Relaxed surfaces of CdZn7Se8 (F-43m)

Miller indices refer to the conventional cell with roughly a = 11.6 Å. A slab's termination, or an adsorbate's site, needn't be the most stable one. Unless it was free, the lattice is the bulk crystal's, which may come from another functional.

A (110) slab (3 Cd, 24 Se and 21 Zn atoms), relaxed in r2SCAN with the first 24 atoms held:
48
Lattice="8.0976 0 0 0 11.4517 0 0 0 24.5965" pbc="T T F"
Se 0 1.6 5.701
Se 4.049 7.006 5.877
Se 4.049 1.388 5.973
Se 0 7.053 5.956
Zn 2.031 2.562 6.51
Zn 6.066 2.562 6.51
Zn 2.052 8.138 6.545
Zn 6.046 8.138 6.545
Cd 0 0.126 7.881
Zn 4.049 0.041 8.007
Zn 0 5.765 8.02
Zn 4.049 5.769 7.974
Se 2.028 4.345 8.119
Se 6.07 4.345 8.119
Se 2.097 9.991 8.065
Se 6.001 9.991 8.065
Se 4.049 7.224 9.989
Se 4.049 1.432 10.082
Zn 2.03 2.863 10.077
Zn 6.067 2.863 10.077
Se 0 7.158 10.084
Zn 2.018 8.589 10.089
Zn 6.079 8.589 10.089
Se 0 1.498 10.178
Se 1.934 4.204 12.128
Se 6.164 4.204 12.128
Zn 0 5.717 12.073
Cd 4.049 5.723 12.107
Se 2.025 9.994 12.134
Se 6.072 9.994 12.134
Zn 0 11.42 12.09
Zn 4.049 11.431 12.069
Se 0 1.472 14.045
Se 4.049 1.413 14.095
Se 0 7.186 14.077
Zn 2.025 2.853 14.202
Zn 6.073 2.853 14.202
Se 4.049 7.238 14.239
Zn 2.016 8.627 14.247
Zn 6.081 8.627 14.247
Zn 0 5.314 15.587
Zn 4.049 11.024 15.641
Zn 4.049 5.31 15.653
Cd 0 11.068 15.817
Se 2.017 4.192 16.232
Se 6.081 4.192 16.232
Se 2.144 9.81 16.369
Se 5.953 9.81 16.369

A (110) slab (3 Cd, 24 Se and 21 Zn atoms), relaxed in r2SCAN with the first 24 atoms held:
48
Lattice="8.0976 0 0 0 11.4517 0 0 0 24.5965" pbc="T T F"
Se 2.144 9.826 5.742
Se 5.953 9.826 5.742
Se 2.018 4.22 5.873
Se 6.079 4.22 5.873
Cd 0 11.089 6.28
Zn 4.049 5.342 6.45
Zn 0 5.343 6.506
Zn 4.049 11.048 6.452
Zn 2.022 2.888 7.91
Zn 6.075 2.888 7.91
Se 4.049 7.264 7.872
Zn 2.021 8.659 7.876
Zn 6.077 8.659 7.876
Se 4.049 1.444 7.989
Se 0 1.5 8.045
Se 0 7.216 8.013
Zn 4.049 0 9.989
Se 1.93 4.228 9.989
Se 6.168 4.228 9.989
Zn 0 5.734 9.989
Cd 4.049 5.726 9.989
Se 2.023 10.019 9.989
Se 6.074 10.019 9.989
Zn 0 11.443 9.989
Se 0 1.413 12.007
Se 4.049 1.4 12.018
Zn 2.015 2.815 11.972
Zn 6.083 2.815 11.972
Se 0 7.158 12.007
Zn 2.011 8.599 11.993
Zn 6.087 8.599 11.993
Se 4.049 7.226 12.139
Se 2.026 4.314 13.94
Se 6.072 4.314 13.94
Zn 4.049 0.019 14.107
Zn 0 5.736 14.058
Zn 4.049 5.728 14.123
Se 2.102 9.96 14.051
Se 5.996 9.96 14.051
Cd 0 0.065 14.326
Zn 2.029 2.558 15.574
Zn 6.069 2.558 15.574
Zn 2.06 8.09 15.554
Zn 6.037 8.09 15.554
Se 4.049 1.386 16.12
Se 0 7.01 16.131
Se 4.049 6.952 16.23
Se 0 1.625 16.434

A (110) slab with CO added as an adsorbate (1 C, 3 Cd, 1 O, 24 Se and 21 Zn atoms), relaxed in r2SCAN with the first 24 atoms held:
50
Lattice="8.0976 0 0 0 11.4517 0 0 0 24.5965" pbc="T T F"
Se 2.144 9.826 5.742
Se 5.953 9.826 5.742
Se 2.018 4.22 5.873
Se 6.079 4.22 5.873
Cd 0 11.089 6.28
Zn 4.049 5.342 6.45
Zn 0 5.343 6.506
Zn 4.049 11.048 6.452
Zn 2.022 2.888 7.91
Zn 6.075 2.888 7.91
Se 4.049 7.264 7.872
Zn 2.021 8.659 7.876
Zn 6.077 8.659 7.876
Se 4.049 1.444 7.989
Se 0 1.5 8.045
Se 0 7.216 8.013
Zn 4.049 0 9.989
Se 1.93 4.228 9.989
Se 6.168 4.228 9.989
Zn 0 5.734 9.989
Cd 4.049 5.726 9.989
Se 2.023 10.019 9.989
Se 6.074 10.019 9.989
Zn 0 11.443 9.989
Se 0.004 1.41 12.006
Se 4.047 1.397 12.02
Zn 2.015 2.813 11.973
Zn 6.085 2.8 11.97
Se 0.003 7.166 12.003
Zn 2.01 8.616 12.003
Zn 6.088 8.604 11.994
Se 4.046 7.237 12.133
Se 2.025 4.313 13.942
Se 6.074 4.304 13.918
Zn 8.088 5.726 14.035
Zn 4.056 0.034 14.117
Zn 4.06 5.717 14.091
Se 2.096 9.971 14.068
Se 5.996 9.964 14.055
Cd 8.082 0.09 14.337
Zn 2.055 8.081 15.541
Zn 6.037 8.087 15.539
Zn 2.03 2.561 15.591
Zn 6.042 2.774 15.794
Se 4.054 1.404 16.125
Se 8.092 6.995 16.123
Se 4.05 6.937 16.214
Se 0.002 1.636 16.44
C 5.905 4.039 17.586
O 5.915 4.413 18.646

A (110) slab with CO added as an adsorbate (1 C, 3 Cd, 1 O, 24 Se and 21 Zn atoms), relaxed in r2SCAN with the first 24 atoms held:
50
Lattice="8.0976 0 0 0 11.4517 0 0 0 24.5965" pbc="T T F"
Se 0 1.6 5.701
Se 4.049 7.006 5.877
Se 4.049 1.388 5.973
Se 0 7.053 5.956
Zn 2.031 2.562 6.51
Zn 6.066 2.562 6.51
Zn 2.052 8.138 6.545
Zn 6.046 8.138 6.545
Cd 0 0.126 7.881
Zn 4.049 0.041 8.007
Zn 0 5.765 8.02
Zn 4.049 5.769 7.974
Se 2.028 4.345 8.119
Se 6.07 4.345 8.119
Se 2.097 9.991 8.065
Se 6.001 9.991 8.065
Se 4.049 7.224 9.989
Se 4.049 1.432 10.082
Zn 2.03 2.863 10.077
Zn 6.067 2.863 10.077
Se 0 7.158 10.084
Zn 2.018 8.589 10.089
Zn 6.079 8.589 10.089
Se 0 1.498 10.178
Se 1.926 4.195 12.13
Se 6.171 4.195 12.13
Zn -0.001 5.718 12.075
Cd 4.048 5.692 12.091
Se 2.022 10.004 12.13
Se 6.075 10.004 12.131
Zn 0 11.436 12.101
Zn 4.049 11.436 12.072
Se 4.049 1.41 14.108
Se 8.096 1.482 14.067
Se 0 7.185 14.078
Zn 2.036 2.868 14.215
Zn 6.06 2.871 14.217
Se 4.048 7.229 14.19
Zn 2.029 8.616 14.219
Zn 6.068 8.614 14.22
Zn 8.097 5.314 15.599
Zn 4.05 11.012 15.638
Cd 8.096 11.05 15.803
Zn 4.044 5.51 15.89
Se 2.021 4.21 16.236
Se 6.074 4.213 16.236
Se 2.146 9.787 16.36
Se 5.951 9.784 16.362
C 4.053 6.644 17.768
O 4.066 7.025 18.824

A (110) slab with CO added as an adsorbate (1 C, 3 Cd, 1 O, 24 Se and 21 Zn atoms), relaxed in r2SCAN with the first 24 atoms held:
50
Lattice="8.0976 0 0 0 11.4517 0 0 0 24.5965" pbc="T T F"
Se 0 1.6 5.701
Se 4.049 7.006 5.877
Se 4.049 1.388 5.973
Se 0 7.053 5.956
Zn 2.031 2.562 6.51
Zn 6.066 2.562 6.51
Zn 2.052 8.138 6.545
Zn 6.046 8.138 6.545
Cd 0 0.126 7.881
Zn 4.049 0.041 8.007
Zn 0 5.765 8.02
Zn 4.049 5.769 7.974
Se 2.028 4.345 8.119
Se 6.07 4.345 8.119
Se 2.097 9.991 8.065
Se 6.001 9.991 8.065
Se 4.049 7.224 9.989
Se 4.049 1.432 10.082
Zn 2.03 2.863 10.077
Zn 6.067 2.863 10.077
Se 0 7.158 10.084
Zn 2.018 8.589 10.089
Zn 6.079 8.589 10.089
Se 0 1.498 10.178
Se 1.94 4.211 12.125
Se 6.16 4.211 12.125
Zn 0.001 5.717 12.071
Cd 4.05 5.742 12.12
Se 2.029 9.989 12.134
Se 6.071 9.99 12.134
Zn 0.001 11.406 12.087
Zn 4.05 11.429 12.069
Se 0.002 1.455 14.032
Se 4.051 1.409 14.097
Se 0.002 7.184 14.079
Zn 2.017 2.839 14.178
Zn 6.085 2.838 14.179
Se 4.052 7.248 14.261
Zn 2.007 8.639 14.255
Zn 6.096 8.641 14.255
Zn 0.002 5.31 15.576
Zn 4.053 5.301 15.647
Zn 4.052 11.016 15.647
Cd 0.003 11.22 15.989
Se 2.016 4.178 16.222
Se 6.087 4.175 16.224
Se 2.132 9.825 16.367
Se 5.972 9.827 16.367
C 0.022 1.368 17.977
O 0.035 1.905 18.962

A (100) slab (2 Cd, 16 Se and 14 Zn atoms), relaxed in r2SCAN:
32
Lattice="8.0976 0 0 0 8.0976 0 0 0 25.8317" pbc="T T F"
Zn 6.031 2.105 8.405
Se 0.178 2.163 8.372
Se 7.92 5.935 8.372
Zn 2.067 5.992 8.405
Se 3.805 2.019 8.685
Se 4.293 6.079 8.685
Cd 0 0 9.913
Zn 0 4.049 9.985
Zn 4.049 0 10.138
Zn 4.049 4.049 10.122
Se 6.111 4.028 11.482
Se 1.987 4.07 11.482
Se 6.04 0.016 11.561
Se 2.058 8.082 11.561
Zn 2.007 2.046 12.893
Zn 6.095 2.042 12.939
Zn 2.002 6.055 12.939
Zn 6.091 6.051 12.893
Se 4.033 1.991 14.27
Se 0.021 2.062 14.35
Se 8.076 6.035 14.35
Se 4.064 6.107 14.27
Zn 0 0 15.71
Zn 4.049 0 15.694
Zn 0 4.049 15.847
Cd 4.049 4.049 15.919
Se 6.068 0.244 17.147
Se 2.03 7.854 17.147
Zn 1.943 1.982 17.427
Zn 6.154 6.115 17.427
Se 6.212 3.871 17.459
Se 1.886 4.227 17.459

A (331) slab (4 Cd, 32 Se and 28 Zn atoms), relaxed in r2SCAN with the first 32 atoms held:
64
Lattice="8.0976 0 0 4.0488 17.6483 0 0 0 23.9248" pbc="T T F"
Zn 4.049 0.929 9.823
Zn 8.098 0.921 9.825
Zn 6.079 9.752 9.817
Zn 10.116 9.752 9.817
Se 4.049 8.446 10.228
Se 8.098 8.36 10.15
Se 6.072 17.183 10.152
Se 10.123 17.183 10.152
Zn 2.03 4.181 11.142
Zn 6.067 4.181 11.142
Zn 4.049 13.012 11.135
Cd 8.098 13.004 11.137
Se 8.098 2.83 11.358
Se 4.049 2.788 11.466
Se 5.979 11.546 11.48
Se 10.217 11.546 11.48
Zn 6.067 16.254 12.444
Zn 10.128 16.254 12.444
Zn 4.049 7.423 12.452
Zn 8.098 7.431 12.45
Se 2.025 6.037 12.779
Se 6.072 6.037 12.779
Se 4.049 14.862 12.777
Se 8.098 14.948 12.855
Zn 4.049 1.866 13.762
Cd 8.098 1.858 13.764
Zn 6.079 10.683 13.77
Zn 10.116 10.683 13.77
Se 4.049 9.332 13.985
Se 2.119 0.399 14.108
Se 5.979 0.399 14.108
Se 8.098 9.29 14.093
Se 8.098 1.476 7.388
Se 4.049 1.59 7.429
Se 6.08 10.492 7.449
Se 10.115 10.492 7.449
Zn 1.983 2.714 7.724
Zn 6.114 2.714 7.724
Zn 4.049 11.659 7.794
Zn 8.098 11.693 7.762
Se 8.098 14.016 8.422
Se 1.919 4.939 8.652
Se 6.178 4.939 8.652
Se 4.049 13.899 8.716
Cd 4.049 6.303 8.95
Zn 6.079 15.135 9.03
Zn 10.116 15.135 9.03
Zn 8.098 6.273 9.088
Zn 4.049 13.702 15.202
Zn 8.098 13.703 15.248
Zn 2.014 4.921 15.302
Zn 6.084 4.921 15.302
Se 4.049 3.623 15.392
Se 6.073 12.404 15.415
Se 10.122 12.404 15.415
Se 8.098 3.653 15.586
Zn 8.098 7.741 15.972
Zn 6.103 16.487 15.971
Zn 10.092 16.487 15.971
Cd 4.049 7.819 16.101
Se 4.049 15.606 16.752
Se 8.098 15.57 16.847
Se 1.909 6.761 16.92
Se 6.188 6.761 16.92

A (210) slab (4 Cd, 32 Se and 28 Zn atoms), relaxed in r2SCAN with the first 28 atoms held:
64
Lattice="11.4517 0 0 -5.7259 12.8034 0 0 0 27.1985" pbc="T T F"
Se 4.228 7.012 11.589
Se 1.498 0.55 11.709
Se 7.158 0.639 11.679
Se -1.432 7.042 11.678
Zn 2.863 5.118 12.326
Zn 8.589 5.125 12.311
Zn 0.008 11.523 12.319
Zn 5.717 11.523 12.319
Se -4.228 9.692 12.929
Se 4.294 3.201 12.96
Se 9.953 3.231 13.049
Se 1.432 9.604 12.959
Zn 2.863 1.288 13.603
Zn 8.589 1.273 13.595
Zn 0 7.682 13.599
Cd 5.726 7.682 13.599
Se -1.498 12.133 14.15
Se 1.432 5.761 14.24
Se 4.294 12.163 14.238
Se 7.224 5.672 14.269
Zn 0.008 3.841 14.88
Zn 5.717 3.841 14.88
Zn -2.863 10.239 14.887
Zn 2.863 10.246 14.872
Se 1.432 1.922 15.519
Se 7.224 2.01 15.49
Se -1.432 8.323 15.521
Se 4.228 8.352 15.609
Se 4.639 5.689 7.749
Cd 1.463 12.349 8.195
Zn 3.043 7.136 8.422
Zn 3.549 3.961 8.975
Se 4.522 1.859 9.093
Se 7.405 8.184 9.063
Se 1.427 8.604 9.063
Zn 5.823 9.648 9.681
Zn 5.994 6.293 9.844
Se 1.532 4.647 10.205
Zn 0.404 6.809 10.221
Zn 3.409 0.139 10.275
Se -1.255 10.841 10.313
Se 7.346 4.41 10.371
Se 4.218 11.058 10.407
Zn -2.771 9.092 11.004
Zn 5.902 2.59 11.076
Zn 2.902 9.088 11.075
Cd 0.256 2.726 11.325
Cd 0.287 12.615 15.861
Zn 2.983 6.307 16.118
Zn -5.543 12.733 16.133
Zn 8.571 6.148 16.208
Se -4.157 10.795 16.84
Zn 9.136 2.405 16.945
Se -1.26 4.518 16.901
Se 4.869 4.926 17.008
Zn 0.426 8.535 16.959
Se 1.546 10.7 17.01
Zn 5.911 8.888 17.324
Se 6.59 6.473 17.792
Se 10.261 0.675 18.112
Se 1.447 6.722 18.096
Zn 3.589 11.363 18.227
Zn 3.093 8.136 18.784
Se 4.663 9.617 19.451
